Relaxed surfaces of Sc5As4Se (R3m)

Miller indices refer to the conventional cell with roughly a = 3.9 Å, c = 48.1 Å. A slab's termination, or an adsorbate's site, needn't be the most stable one. Unless it was free, the lattice is the bulk crystal's, which may come from another functional.

A (01-12) slab (12 As, 15 Sc and 3 Se atoms), relaxed in RPBE with the first 18 atoms held:
30
Lattice="3.9087 0 0 0 16.3647 0 0 0 26.9731" pbc="T T F"
As 1.954 12.044 10.803
As 0 5.496 11.03
Sc 1.954 0.389 11.458
Sc 0 10.211 11.687
Sc 1.954 3.874 11.944
Sc 0 13.518 12.147
As 1.954 8.51 12.589
Se 0 1.97 12.818
Sc 0 6.789 13.489
As 1.954 14.962 13.487
As 0 11.577 14.155
As 1.954 5.029 14.383
Sc 0 16.287 14.811
Sc 1.954 9.745 15.039
Sc 0 3.408 15.296
Sc 1.954 13.052 15.5
As 0 8.043 15.942
Se 1.954 1.503 16.17
As 0 12.492 7.644
Sc 1.954 10.721 8.431
Sc 1.954 13.952 8.866
As 0 8.893 9.157
As 0 15.57 10.054
Sc 1.954 7.319 10.231
Sc 1.954 6.258 16.709
As 0 14.372 16.965
As 0 4.623 17.861
Sc 1.954 15.927 18.024
Sc 1.954 2.863 18.476
Se 0 1.04 19.43

A (01-12) slab (12 As, 15 Sc and 3 Se atoms), relaxed in RPBE with the first 23 atoms held:
30
Lattice="3.9087 0 0 0 16.3647 0 0 0 26.9731" pbc="T T F"
As 0 12.492 6.394
Sc 1.954 10.721 7.181
Sc 1.954 13.952 7.616
As 0 8.893 7.907
As 0 15.57 8.804
Sc 1.954 7.319 8.981
As 1.954 12.044 9.553
As 0 5.496 9.78
Sc 1.954 0.389 10.208
Sc 0 10.211 10.437
Sc 1.954 3.874 10.694
Sc 0 13.518 10.897
As 1.954 8.51 11.339
Se 0 1.97 11.568
Sc 0 6.789 12.239
As 1.954 14.962 12.237
As 0 11.577 12.905
As 1.954 5.029 13.133
Sc 0 16.287 13.561
Sc 1.954 9.745 13.789
Sc 0 3.408 14.046
Sc 1.954 13.052 14.25
As 0 8.043 14.692
Se 1.954 1.512 14.814
Sc 1.954 6.26 15.455
As 0 14.371 15.705
As 0 4.628 16.601
Sc 1.954 15.946 16.721
Sc 1.954 2.856 17.166
Se 0 1.047 18.124

A (01-12) slab (12 As, 15 Sc and 3 Se atoms), relaxed in RPBE with the first 23 atoms held:
30
Lattice="3.9087 0 0 0 16.3647 0 0 0 26.9731" pbc="T T F"
Se 0 1.04 6.293
Sc 1.954 2.863 7.247
Sc 1.954 15.927 7.699
As 0 4.623 7.862
As 0 14.372 8.758
Sc 1.954 6.258 9.014
Se 1.954 1.503 9.553
As 0 8.043 9.781
Sc 1.954 13.052 10.223
Sc 0 3.408 10.427
Sc 1.954 9.745 10.684
Sc 0 16.287 10.912
As 1.954 5.029 11.34
As 0 11.577 11.568
Sc 0 6.789 12.234
As 1.954 14.962 12.236
Se 0 1.97 12.905
As 1.954 8.51 13.134
Sc 0 13.518 13.576
Sc 1.954 3.874 13.779
Sc 0 10.211 14.036
Sc 1.954 0.389 14.265
As 0 5.496 14.693
As 1.954 12.023 14.783
Sc 1.954 7.31 15.483
As 0 15.566 15.66
As 0 8.886 16.553
Sc 1.954 13.929 16.787
Sc 1.954 10.716 17.219
As 0 12.475 17.993

A (01-12) slab with N added as an adsorbate (24 As, 1 N, 30 Sc and 6 Se atoms), relaxed in RPBE with the first 46 atoms held:
61
Lattice="7.8174 0 0 0 16.3647 0 0 0 26.9731" pbc="T T F"
As 0 12.492 6.394
As 3.909 12.492 6.394
Sc 1.954 10.721 7.181
Sc 5.863 10.721 7.181
Sc 1.954 13.952 7.616
Sc 5.863 13.952 7.616
As 0 8.893 7.907
As 3.909 8.893 7.907
As 0 15.57 8.804
As 3.909 15.57 8.804
Sc 1.954 7.319 8.981
Sc 5.863 7.319 8.981
As 1.954 12.044 9.553
As 5.863 12.044 9.553
As 0 5.496 9.78
As 3.909 5.496 9.78
Sc 1.954 0.389 10.208
Sc 5.863 0.389 10.208
Sc 0 10.211 10.437
Sc 3.909 10.211 10.437
Sc 1.954 3.874 10.694
Sc 5.863 3.874 10.694
Sc 0 13.518 10.897
Sc 3.909 13.518 10.897
As 1.954 8.51 11.339
As 5.863 8.51 11.339
Se 0 1.97 11.568
Se 3.909 1.97 11.568
Sc 0 6.789 12.239
Sc 3.909 6.789 12.239
As 1.954 14.962 12.237
As 5.863 14.962 12.237
As 0 11.577 12.905
As 3.909 11.577 12.905
As 1.954 5.029 13.133
As 5.863 5.029 13.133
Sc 0 16.287 13.561
Sc 3.909 16.287 13.561
Sc 1.954 9.745 13.789
Sc 5.863 9.745 13.789
Sc 0 3.408 14.046
Sc 3.909 3.408 14.046
Sc 1.954 13.052 14.25
Sc 5.863 13.052 14.25
As 0 8.043 14.692
As 3.909 8.043 14.692
N 1.002 11.343 14.555
Se 1.958 1.53 14.82
Se 5.858 1.534 14.819
Sc 1.947 6.284 15.446
Sc 5.867 6.287 15.445
As 3.926 14.424 15.726
As 7.792 14.505 15.688
As 3.908 4.645 16.588
As 7.816 4.64 16.587
Sc 1.953 15.978 16.735
Sc 5.851 15.992 16.751
Sc 1.952 2.885 17.169
Sc 5.862 2.894 17.172
Se -0.001 1.095 18.148
Se 3.905 1.093 18.146

A (01-12) slab with N added as an adsorbate (24 As, 1 N, 30 Sc and 6 Se atoms), relaxed in RPBE with the first 46 atoms held:
61
Lattice="7.8174 0 0 0 16.3647 0 0 0 26.9731" pbc="T T F"
As 0 12.492 6.394
As 3.909 12.492 6.394
Sc 1.954 10.721 7.181
Sc 5.863 10.721 7.181
Sc 1.954 13.952 7.616
Sc 5.863 13.952 7.616
As 0 8.893 7.907
As 3.909 8.893 7.907
As 0 15.57 8.804
As 3.909 15.57 8.804
Sc 1.954 7.319 8.981
Sc 5.863 7.319 8.981
As 1.954 12.044 9.553
As 5.863 12.044 9.553
As 0 5.496 9.78
As 3.909 5.496 9.78
Sc 1.954 0.389 10.208
Sc 5.863 0.389 10.208
Sc 0 10.211 10.437
Sc 3.909 10.211 10.437
Sc 1.954 3.874 10.694
Sc 5.863 3.874 10.694
Sc 0 13.518 10.897
Sc 3.909 13.518 10.897
As 1.954 8.51 11.339
As 5.863 8.51 11.339
Se 0 1.97 11.568
Se 3.909 1.97 11.568
Sc 0 6.789 12.239
Sc 3.909 6.789 12.239
As 1.954 14.962 12.237
As 5.863 14.962 12.237
As 0 11.577 12.905
As 3.909 11.577 12.905
As 1.954 5.029 13.133
As 5.863 5.029 13.133
Sc 0 16.287 13.561
Sc 3.909 16.287 13.561
Sc 1.954 9.745 13.789
Sc 5.863 9.745 13.789
Sc 0 3.408 14.046
Sc 3.909 3.408 14.046
Sc 1.954 13.052 14.25
Sc 5.863 13.052 14.25
As 0 8.043 14.692
As 3.909 8.043 14.692
Se 1.932 1.514 14.876
Se 5.885 1.514 14.876
Sc 2.044 6.285 15.452
Sc 5.774 6.285 15.452
As 0 14.344 15.65
As 3.909 14.348 15.683
As 0 4.828 16.482
As 3.909 4.557 16.609
Sc 1.969 15.899 16.759
Sc 5.848 15.899 16.759
Sc 1.755 2.876 17.384
Sc 6.062 2.876 17.384
N 0 3.656 18.01
Se 3.909 0.973 18.147
Se 0 0.639 18.226

A (01-12) slab with N added as an adsorbate (24 As, 1 N, 30 Sc and 6 Se atoms), relaxed in RPBE with the first 46 atoms held:
61
Lattice="7.8174 0 0 0 16.3647 0 0 0 26.9731" pbc="T T F"
As 0 12.492 6.394
As 3.909 12.492 6.394
Sc 1.954 10.721 7.181
Sc 5.863 10.721 7.181
Sc 1.954 13.952 7.616
Sc 5.863 13.952 7.616
As 0 8.893 7.907
As 3.909 8.893 7.907
As 0 15.57 8.804
As 3.909 15.57 8.804
Sc 1.954 7.319 8.981
Sc 5.863 7.319 8.981
As 1.954 12.044 9.553
As 5.863 12.044 9.553
As 0 5.496 9.78
As 3.909 5.496 9.78
Sc 1.954 0.389 10.208
Sc 5.863 0.389 10.208
Sc 0 10.211 10.437
Sc 3.909 10.211 10.437
Sc 1.954 3.874 10.694
Sc 5.863 3.874 10.694
Sc 0 13.518 10.897
Sc 3.909 13.518 10.897
As 1.954 8.51 11.339
As 5.863 8.51 11.339
Se 0 1.97 11.568
Se 3.909 1.97 11.568
Sc 0 6.789 12.239
Sc 3.909 6.789 12.239
As 1.954 14.962 12.237
As 5.863 14.962 12.237
As 0 11.577 12.905
As 3.909 11.577 12.905
As 1.954 5.029 13.133
As 5.863 5.029 13.133
Sc 0 16.287 13.561
Sc 3.909 16.287 13.561
Sc 1.954 9.745 13.789
Sc 5.863 9.745 13.789
Sc 0 3.408 14.046
Sc 3.909 3.408 14.046
Sc 1.954 13.052 14.25
Sc 5.863 13.052 14.25
As 0 8.043 14.692
As 3.909 8.043 14.692
Se 1.97 1.493 14.779
Se 5.847 1.493 14.779
Sc 1.951 6.295 15.489
Sc 5.866 6.295 15.489
As 0 14.423 15.713
As 3.909 14.368 15.707
N 0 3.83 16.038
As 3.909 4.612 16.535
Sc 2.009 16.001 16.729
Sc 5.808 16.001 16.729
Sc 1.698 3.043 17.1
Sc 6.12 3.043 17.1
As 0 5.225 17.444
Se 3.909 1.13 18.03
Se 0 1.097 18.123
